Relaxed structures from a DFT study of the ligand transfer O* + NbCl5 → O-NbCl4* + Cl*, which hands Cl to a top In atom (originally bonded to 5 O) on bare bixbyite In2O3(111)

They can include metastable forms and reference structures, such as a clean host or a free molecule. Learned potentials proposed many of the starting structures, and made any amorphous part.

A slab (Cl5In48NbO72), relaxed in r2SCAN+rVV10 with the first 40 atoms held:
126
Lattice="14.3236 0 0 -7.1618 12.4046 0 0 0 25" pbc="T T F"
O -0.072 6.263 6
O 1.769 9.211 6
O -1.705 9.331 6
O 3.417 6.011 6.369
O -3.668 6.436 6.37
O 0.243 12.359 6.369
O 10.505 0.03 6.508
O 8.788 2.981 6.468
O 1.933 3.287 6.508
O 5.347 3.3 6.468
O 7.343 6.12 6.468
O 9.039 9.083 6.508
In -0.003 8.268 6.784
In 6.966 1.944 6.857
In 9.152 5.06 6.857
In 5.36 5.396 6.857
In -1.804 5.543 6.966
In 3.259 8.071 6.965
In -1.463 11.191 6.966
In 10.611 2.016 7.104
In 3.6 2.203 7.105
In 1.517 5.307 7.093
In 7.267 8.181 7.105
In -3.327 8.433 7.094
In 1.802 11.065 7.093
In 0.326 2.225 7.333
In -5.4 11.005 7.333
In 5.066 11.575 7.333
O 1.904 0.682 7.372
O 12.775 1.308 7.37
O 6.798 10.41 7.373
O 5.116 0.781 7.595
O 11.085 4.04 7.595
O 5.277 7.579 7.595
O -0.346 4.232 7.854
O 3.665 9.989 7.854
O -3.326 10.585 7.854
O 1.596 7.308 8.069
O -1.633 7.364 8.07
O 0.03 10.133 8.069
O 8.788 5.162 8.941
O 7.211 2.194 8.959
O 5.452 5.058 8.958
O 10.525 1.813 9.221
O 3.475 2.37 9.239
O 7.484 8.206 9.231
O 1.944 4.856 9.361
O -3.915 8.311 9.387
O 1.959 11.642 9.359
O 0.306 1.981 9.461
O -5.573 11.127 9.481
O 5.279 11.677 9.472
In 10.528 3.986 9.741
In 2.045 0.822 9.805
In 5.357 1.292 9.773
In 12.578 1.359 9.836
In 5.596 7.129 9.757
In 6.851 10.215 9.826
In 0.003 4.125 9.966
In 7.16 4.146 9.97
In -3.549 10.332 9.993
In 3.564 10.34 9.983
In 1.743 6.908 10.116
In -2.047 7.418 10.118
In 0.288 10.46 10.126
In 8.721 1.158 10.158
In 3.791 4.28 10.194
In 8.967 6.98 10.182
O -0.289 6.252 10.451
O 1.874 8.992 10.488
O -1.581 9.529 10.495
O -1.934 3.397 10.579
O 5.173 9.034 10.583
O -3.246 12.374 10.613
O 10.817 5.864 10.685
O 3.801 6.445 10.725
O 6.819 0.082 10.781
O 5.504 3.132 10.973
O 8.869 3.248 10.963
O 7.103 6.084 10.991
O 1.603 0.916 11.848
O 12.72 0.958 11.885
O 7.149 10.519 11.871
O 0.35 4.02 12.084
O 3.466 10.677 12.113
O 9.159 0.746 12.232
O -3.698 10.162 12.217
O 9.23 7.53 12.335
O 3.243 4.217 12.38
O -1.932 7.48 12.394
O 0.296 10.28 12.463
In -0.324 6.014 12.598
O 1.529 6.969 12.582
In 2.067 9.105 12.631
In -1.716 9.538 12.676
In 10.731 6.055 12.817
In -3.895 12.261 12.806
In 7.266 0.086 12.883
In -1.517 2.956 12.867
In 3.704 6.248 12.856
In 5.351 9.592 12.852
In 11.065 0.192 13.014
In 1.802 2.726 12.976
In 8.637 9.476 12.998
In 14.3 0.001 13.137
In 9.009 2.899 13.062
In 5.2 3.201 13.076
In 7.357 6.331 13.09
O 7.026 2.169 13.38
O -1.93 4.965 13.443
O 3.805 8.233 13.436
O 3.689 1.79 13.52
O 8.986 4.993 13.458
O 5.54 5.283 13.473
O 10.921 2.26 13.616
O 6.923 8.314 13.587
O 0.085 1.995 13.946
O -5.486 11.354 13.91
O 5.399 11.443 13.938
O -1.786 11.74 13.879
Cl -1.46 9.093 15.151
Cl 0.963 11.787 15.183
Nb -1.597 11.635 15.773
Cl 5.65 1.451 16.28
Cl -3.765 11.343 16.336
Cl -0.712 10.832 17.765

A slab (Cl5In48NbO72), relaxed in r2SCAN+rVV10 with the first 40 atoms held:
126
Lattice="14.3236 0 0 -7.1618 12.4046 0 0 0 25" pbc="T T F"
O -0.072 6.263 6
O 1.769 9.211 6
O -1.705 9.331 6
O 3.417 6.011 6.369
O -3.668 6.436 6.37
O 0.243 12.359 6.369
O 10.505 0.03 6.508
O 8.788 2.981 6.468
O 1.933 3.287 6.508
O 5.347 3.3 6.468
O 7.343 6.12 6.468
O 9.039 9.083 6.508
In -0.003 8.268 6.784
In 6.966 1.944 6.857
In 9.152 5.06 6.857
In 5.36 5.396 6.857
In -1.804 5.543 6.966
In 3.259 8.071 6.965
In -1.463 11.191 6.966
In 10.611 2.016 7.104
In 3.6 2.203 7.105
In 1.517 5.307 7.093
In 7.267 8.181 7.105
In -3.327 8.433 7.094
In 1.802 11.065 7.093
In 0.326 2.225 7.333
In -5.4 11.005 7.333
In 5.066 11.575 7.333
O 1.904 0.682 7.372
O 12.775 1.308 7.37
O 6.798 10.41 7.373
O 5.116 0.781 7.595
O 11.085 4.04 7.595
O 5.277 7.579 7.595
O -0.346 4.232 7.854
O 3.665 9.989 7.854
O -3.326 10.585 7.854
O 1.596 7.308 8.069
O -1.633 7.364 8.07
O 0.03 10.133 8.069
O 8.796 5.145 8.943
O 7.221 2.193 8.951
O 5.451 5.035 8.951
O 10.523 1.815 9.233
O 3.49 2.373 9.237
O 7.478 8.207 9.237
O 1.927 4.857 9.376
O -3.924 8.289 9.354
O 1.975 11.657 9.354
O 0.321 1.996 9.492
O -5.599 11.163 9.483
O 5.278 11.684 9.467
In 5.357 1.278 9.744
In 10.525 3.985 9.747
In 12.587 1.363 9.827
In 5.583 7.114 9.772
In 6.842 10.219 9.827
In 2.054 0.848 9.853
In 7.165 4.132 9.949
In -0.023 4.177 9.985
In -3.585 10.317 9.954
In 3.57 10.342 9.974
In 1.734 6.906 10.134
In -2.059 7.434 10.125
In 0.308 10.455 10.109
In 8.72 1.146 10.184
In 3.793 4.268 10.192
In 8.958 6.972 10.171
O -0.344 6.278 10.496
O 1.879 9.022 10.46
O -1.578 9.552 10.468
O -1.938 3.398 10.576
O 5.173 9.031 10.581
O -3.252 12.359 10.584
O 6.829 0.067 10.704
O 10.808 5.874 10.692
O 3.827 6.391 10.76
O 5.546 3.094 10.992
O 8.864 3.213 10.98
O 7.099 6.059 10.974
O 12.734 0.97 11.881
O 7.115 10.576 11.873
O 1.8 1.025 11.968
O 0.305 4.116 12.12
O -3.865 10.039 12.078
O 3.473 10.698 12.092
O 9.033 0.697 12.349
O 9.167 7.487 12.338
O 3.313 4.041 12.353
O 1.581 6.954 12.358
O -1.984 7.592 12.479
In 2.069 9.084 12.615
In -1.756 9.648 12.605
O 0.342 10.273 12.567
In -0.342 6.129 12.707
In 7.055 0.076 12.824
In -1.568 2.996 12.842
In 10.684 6.066 12.821
In -3.879 12.103 12.781
In 3.618 6.22 12.923
In 5.316 9.61 12.858
In 11.055 0.196 12.98
In 1.694 2.862 13.034
In 8.576 9.467 12.969
In 8.965 2.876 13.081
In 5.307 3.347 13.073
In 7.348 6.357 13.071
In 14.301 0.013 13.178
O -1.993 4.99 13.401
O 3.788 8.249 13.436
O -1.921 11.611 13.381
O 6.976 2.146 13.478
O 8.934 4.966 13.463
O 5.531 5.365 13.478
O 10.891 2.247 13.582
O 6.887 8.335 13.577
O 0.023 2.014 13.935
O -5.485 11.335 13.928
O 5.381 11.467 13.95
Cl 3.717 1.874 14.501
O 2.561 5.505 14.763
Cl 0.059 7.377 15.03
Cl -0.116 4.396 16.311
Nb 1.711 5.791 16.258
Cl 2.312 7.757 17.3
Cl 2.946 4.486 17.69

A slab (Cl5In48NbO72), relaxed in r2SCAN+rVV10 with the first 40 atoms held:
126
Lattice="14.3236 0 0 -7.1618 12.4046 0 0 0 25" pbc="T T F"
O -0.072 6.263 6
O 1.769 9.211 6
O -1.705 9.331 6
O 3.417 6.011 6.369
O -3.668 6.436 6.37
O 0.243 12.359 6.369
O 10.505 0.03 6.508
O 8.788 2.981 6.468
O 1.933 3.287 6.508
O 5.347 3.3 6.468
O 7.343 6.12 6.468
O 9.039 9.083 6.508
In -0.003 8.268 6.784
In 6.966 1.944 6.857
In 9.152 5.06 6.857
In 5.36 5.396 6.857
In -1.804 5.543 6.966
In 3.259 8.071 6.965
In -1.463 11.191 6.966
In 10.611 2.016 7.104
In 3.6 2.203 7.105
In 1.517 5.307 7.093
In 7.267 8.181 7.105
In -3.327 8.433 7.094
In 1.802 11.065 7.093
In 0.326 2.225 7.333
In -5.4 11.005 7.333
In 5.066 11.575 7.333
O 1.904 0.682 7.372
O 12.775 1.308 7.37
O 6.798 10.41 7.373
O 5.116 0.781 7.595
O 11.085 4.04 7.595
O 5.277 7.579 7.595
O -0.346 4.232 7.854
O 3.665 9.989 7.854
O -3.326 10.585 7.854
O 1.596 7.308 8.069
O -1.633 7.364 8.07
O 0.03 10.133 8.069
O 8.796 5.149 8.945
O 7.222 2.19 8.952
O 5.459 5.035 8.95
O 10.516 1.811 9.229
O 3.491 2.373 9.238
O 7.483 8.21 9.238
O 1.928 4.856 9.371
O -3.922 8.294 9.358
O 1.977 11.648 9.362
O 0.316 1.991 9.489
O -5.598 11.174 9.487
O 5.274 11.682 9.467
In 5.357 1.276 9.744
In 10.521 3.986 9.746
In 12.581 1.361 9.824
In 5.594 7.12 9.763
In 6.846 10.226 9.83
In 2.048 0.863 9.885
In 7.168 4.131 9.949
In -0.026 4.17 9.979
In -3.587 10.324 9.957
In 3.572 10.335 9.977
In 1.73 6.903 10.129
In -2.056 7.436 10.128
In 0.308 10.45 10.111
In 8.719 1.142 10.185
In 3.796 4.267 10.18
In 8.962 6.975 10.177
O -0.335 6.286 10.501
O 1.877 9.011 10.471
O -1.579 9.555 10.471
O -1.948 3.394 10.565
O 5.18 9.033 10.584
O -3.256 12.365 10.591
O 6.828 0.062 10.705
O 10.81 5.876 10.695
O 3.827 6.405 10.726
O 5.549 3.095 10.989
O 8.864 3.212 10.98
O 7.096 6.06 10.982
O 12.732 0.966 11.877
O 7.12 10.589 11.875
O 1.818 1.081 12.004
O 0.286 4.096 12.087
O -3.862 10.051 12.082
O 3.476 10.684 12.102
O 9.035 0.688 12.346
O 3.334 4.081 12.346
O 9.172 7.494 12.342
O 1.601 6.927 12.388
O -1.973 7.588 12.481
In 2.072 9.074 12.623
In -1.759 9.647 12.608
O 0.345 10.261 12.579
In -0.335 6.103 12.709
In 7.058 0.075 12.825
In -1.572 2.99 12.834
In 10.689 6.069 12.825
In -3.875 12.126 12.789
In 3.636 6.219 12.864
In 5.325 9.615 12.859
In 11.057 0.192 12.982
In 8.582 9.48 12.969
In 1.685 2.937 13.115
In 8.969 2.878 13.081
In 5.316 3.353 13.068
In 7.351 6.366 13.077
In -0.016 0.037 13.188
O -1.995 4.982 13.402
O 3.798 8.226 13.43
O -1.916 11.611 13.383
O 6.984 2.15 13.474
O 8.932 4.971 13.462
O 5.52 5.377 13.501
O 10.887 2.243 13.581
O 6.894 8.344 13.576
O -5.482 11.348 13.93
O 0 2.026 13.955
O 5.386 11.469 13.951
Cl 3.76 1.875 14.494
O 1.768 4.725 14.616
Cl 0.023 7.283 15.069
Nb 1.354 5.356 16.193
Cl 2.784 7.079 16.751
Cl -0.734 4.677 16.864
Cl 2.454 3.839 17.52

A slab (Cl5In48NbO72), relaxed in r2SCAN+rVV10 with the first 40 atoms held:
126
Lattice="14.3236 0 0 -7.1618 12.4046 0 0 0 25" pbc="T T F"
O -0.072 6.263 6
O 1.769 9.211 6
O -1.705 9.331 6
O 3.417 6.011 6.369
O -3.668 6.436 6.37
O 0.243 12.359 6.369
O 10.505 0.03 6.508
O 8.788 2.981 6.468
O 1.933 3.287 6.508
O 5.347 3.3 6.468
O 7.343 6.12 6.468
O 9.039 9.083 6.508
In -0.003 8.268 6.784
In 6.966 1.944 6.857
In 9.152 5.06 6.857
In 5.36 5.396 6.857
In -1.804 5.543 6.966
In 3.259 8.071 6.965
In -1.463 11.191 6.966
In 10.611 2.016 7.104
In 3.6 2.203 7.105
In 1.517 5.307 7.093
In 7.267 8.181 7.105
In -3.327 8.433 7.094
In 1.802 11.065 7.093
In 0.326 2.225 7.333
In -5.4 11.005 7.333
In 5.066 11.575 7.333
O 1.904 0.682 7.372
O 12.775 1.308 7.37
O 6.798 10.41 7.373
O 5.116 0.781 7.595
O 11.085 4.04 7.595
O 5.277 7.579 7.595
O -0.346 4.232 7.854
O 3.665 9.989 7.854
O -3.326 10.585 7.854
O 1.596 7.308 8.069
O -1.633 7.364 8.07
O 0.03 10.133 8.069
O 7.226 2.189 8.963
O 5.466 5.039 8.965
O 8.808 5.152 8.955
O 10.51 1.82 9.236
O 3.517 2.38 9.24
O 7.472 8.208 9.242
O 1.918 4.87 9.322
O -3.922 8.294 9.368
O 1.975 11.656 9.368
O 0.312 1.982 9.471
O -5.595 11.162 9.476
O 5.284 11.683 9.466
In 10.547 4.001 9.736
In 5.373 1.265 9.778
In 12.58 1.359 9.835
In 5.572 7.138 9.784
In 6.857 10.227 9.838
In 2.053 0.854 9.882
In 0.006 4.128 9.978
In 7.171 4.14 9.975
In -3.592 10.337 9.97
In 3.581 10.36 9.974
In 3.787 4.301 10.12
In 1.732 6.905 10.121
In -2.05 7.427 10.114
In 0.309 10.419 10.1
In 8.709 1.151 10.187
In 8.963 6.984 10.19
O 1.908 9.01 10.44
O -0.336 6.253 10.482
O -1.583 9.519 10.472
O -1.939 3.392 10.578
O 5.175 9.059 10.604
O -3.244 12.374 10.591
O 10.832 5.887 10.716
O 3.791 6.452 10.736
O 6.863 0.028 10.758
O 8.89 3.246 10.992
O 7.107 6.077 10.98
O 5.644 3.039 11.055
O 12.715 0.946 11.884
O 1.674 0.975 11.941
O 7.141 10.542 11.888
O 0.331 4.015 12.093
O 3.219 4.142 12.143
O -3.85 10.087 12.092
O 3.429 10.742 12.106
O 8.982 0.847 12.391
O 1.508 6.989 12.436
O 9.193 7.482 12.368
O 0.345 10.129 12.531
In -0.316 6.006 12.641
O -1.912 7.562 12.596
In 2.126 9.064 12.581
In -1.811 9.632 12.605
In 10.731 6.097 12.844
In -1.473 2.947 12.855
In 3.535 6.169 12.945
In 5.355 9.588 12.863
In 0.052 12.21 12.873
In -3.817 12.273 12.859
In 11.077 0.182 13.04
In 9.17 2.947 13.046
In 5.001 3.314 13.025
In 8.624 9.488 13.001
In 7.322 6.336 13.076
In 0.024 0.004 13.164
In 1.801 2.818 13.16
O -1.965 4.957 13.423
O 5.497 5.305 13.412
O 3.818 8.211 13.404
O -1.85 11.586 13.396
O 8.962 4.967 13.497
O 6.924 8.318 13.598
O 3.72 1.843 13.667
O 10.985 2.221 13.653
O 5.412 11.431 13.948
O 0.051 1.975 13.985
O 6.94 2.269 13.99
O -5.43 11.35 13.953
Cl 2.18 4.937 14.834
Cl 1.065 12.252 15.295
Nb 6.867 1.976 15.779
Cl 5.633 3.826 16.307
Cl 5.342 0.531 16.649
Cl 8.767 2.702 16.8

A slab (Cl5In48NbO72), relaxed in r2SCAN+rVV10 with the first 40 atoms held:
126
Lattice="14.3236 0 0 -7.1618 12.4046 0 0 0 25" pbc="T T F"
O -0.072 6.263 6
O 1.769 9.211 6
O -1.705 9.331 6
O 3.417 6.011 6.369
O -3.668 6.436 6.37
O 0.243 12.359 6.369
O 10.505 0.03 6.508
O 8.788 2.981 6.468
O 1.933 3.287 6.508
O 5.347 3.3 6.468
O 7.343 6.12 6.468
O 9.039 9.083 6.508
In -0.003 8.268 6.784
In 6.966 1.944 6.857
In 9.152 5.06 6.857
In 5.36 5.396 6.857
In -1.804 5.543 6.966
In 3.259 8.071 6.965
In -1.463 11.191 6.966
In 10.611 2.016 7.104
In 3.6 2.203 7.105
In 1.517 5.307 7.093
In 7.267 8.181 7.105
In -3.327 8.433 7.094
In 1.802 11.065 7.093
In 0.326 2.225 7.333
In -5.4 11.005 7.333
In 5.066 11.575 7.333
O 1.904 0.682 7.372
O 12.775 1.308 7.37
O 6.798 10.41 7.373
O 5.116 0.781 7.595
O 11.085 4.04 7.595
O 5.277 7.579 7.595
O -0.346 4.232 7.854
O 3.665 9.989 7.854
O -3.326 10.585 7.854
O 1.596 7.308 8.069
O -1.633 7.364 8.07
O 0.03 10.133 8.069
O 7.225 2.189 8.963
O 5.466 5.039 8.965
O 8.808 5.152 8.955
O 10.51 1.82 9.236
O 3.517 2.38 9.24
O 7.472 8.208 9.242
O 1.918 4.87 9.322
O -3.922 8.294 9.368
O 1.974 11.656 9.368
O 0.312 1.982 9.471
O -5.595 11.162 9.476
O 5.284 11.683 9.466
In 10.548 4.001 9.736
In 5.373 1.265 9.778
In 12.58 1.359 9.835
In 5.572 7.138 9.784
In 6.857 10.227 9.838
In 2.053 0.854 9.882
In 0.005 4.128 9.978
In 7.171 4.139 9.975
In -3.592 10.337 9.97
In 3.581 10.36 9.974
In 3.787 4.301 10.12
In 1.732 6.905 10.121
In -2.05 7.427 10.114
In 0.309 10.419 10.1
In 8.709 1.151 10.187
In 8.963 6.984 10.19
O 1.908 9.011 10.44
O -0.336 6.253 10.482
O -1.583 9.519 10.472
O -1.939 3.392 10.578
O 5.175 9.059 10.603
O -3.244 12.374 10.591
O 10.832 5.886 10.716
O 3.791 6.452 10.736
O 6.863 0.029 10.758
O 8.89 3.246 10.992
O 7.107 6.077 10.98
O 5.644 3.039 11.055
O 12.715 0.946 11.885
O 1.674 0.975 11.941
O 7.141 10.543 11.888
O 0.331 4.014 12.093
O 3.219 4.142 12.143
O -3.85 10.087 12.092
O 3.429 10.742 12.106
O 8.982 0.846 12.39
O 1.508 6.989 12.436
O 9.193 7.481 12.368
O 0.345 10.13 12.531
In -0.315 6.006 12.642
O -1.912 7.562 12.596
In 2.125 9.065 12.581
In -1.811 9.633 12.605
In 10.731 6.097 12.844
In -1.473 2.946 12.855
In 3.535 6.169 12.946
In 5.355 9.588 12.863
In 0.052 12.211 12.873
In -3.818 12.273 12.86
In 11.077 0.182 13.04
In 9.17 2.947 13.046
In 5.001 3.314 13.025
In 8.624 9.488 13.002
In 7.322 6.336 13.076
In 0.024 0.004 13.164
In 1.801 2.817 13.159
O -1.965 4.957 13.423
O 5.497 5.305 13.413
O 3.818 8.211 13.404
O -1.85 11.587 13.396
O 8.961 4.967 13.498
O 6.924 8.318 13.598
O 3.72 1.843 13.667
O 10.984 2.221 13.654
O 5.413 11.431 13.948
O 0.051 1.975 13.985
O 6.94 2.265 13.99
O -5.43 11.35 13.953
Cl 2.177 4.938 14.834
Cl 1.065 12.249 15.295
Nb 6.864 1.971 15.779
Cl 5.627 3.819 16.305
Cl 5.34 0.521 16.644
Cl 8.76 2.695 16.806
